Relaxed point defects in CaRh3Ge2 (P6/mmm)

Each is one defect in a periodic cell, named by the atoms that it adds and removes. Nearby atoms may have rearranged, and its site needn't be the most stable one. Unless it was free, the lattice is the bulk crystal's, which may come from another functional.

One Rh vacancy (Ca9Ge18Rh26), relaxed in r2SCAN:
53
Lattice="-8.4532 -4.8804 0 8.4532 -4.8804 0 0 0 11.1437" pbc="T T T"
Ge -5.635 -6.473 0.036
Ge -5.635 -3.287 0.036
Rh -1.409 -7.321 1.857
Rh 1.432 -7.329 1.857
Rh 4.204 -7.329 1.857
Rh -0.037 -4.88 1.857
Rh 5.672 -4.88 1.857
Rh -1.409 -2.44 1.857
Rh 1.432 -2.432 1.857
Rh 4.204 -2.432 1.857
Ge -2.805 -8.114 3.721
Ge -5.635 -6.473 3.678
Ge -0.013 -6.528 3.721
Ca 2.818 -4.88 3.731
Ge -5.635 -3.287 3.678
Ge -0.013 -3.233 3.721
Ge -2.805 -1.647 3.721
Ca -2.778 -4.88 3.756
Ca 8.414 -4.88 3.756
Rh -5.635 -4.88 5.511
Rh -4.233 -7.314 5.555
Rh -1.409 -7.321 5.62
Rh 1.415 -7.327 5.555
Rh 0.015 -4.88 5.554
Rh 5.62 -4.88 5.554
Rh -4.233 -2.447 5.555
Rh -1.409 -2.44 5.62
Rh 1.415 -2.434 5.555
Ge -5.635 -6.482 7.429
Ge 0.049 -6.49 7.429
Ge 5.587 -6.49 7.429
Ca -2.807 -4.88 7.429
Ca 2.818 -4.88 7.429
Ca 8.442 -4.88 7.429
Ge -5.635 -3.279 7.429
Ge 0.049 -3.271 7.429
Ge 5.587 -3.271 7.429
Rh -1.409 -7.321 9.238
Rh -1.409 -2.44 9.238
Rh -4.233 -7.314 9.303
Rh 1.415 -7.327 9.303
Rh -5.635 -4.88 9.348
Rh 0.015 -4.88 9.305
Rh 5.62 -4.88 9.305
Rh -4.233 -2.447 9.303
Rh 1.415 -2.434 9.303
Ge -2.805 -8.114 11.137
Ge -0.013 -6.528 11.137
Ca -2.778 -4.88 11.103
Ca 2.818 -4.88 11.127
Ca 8.414 -4.88 11.103
Ge -0.013 -3.233 11.137
Ge -2.805 -1.647 11.137
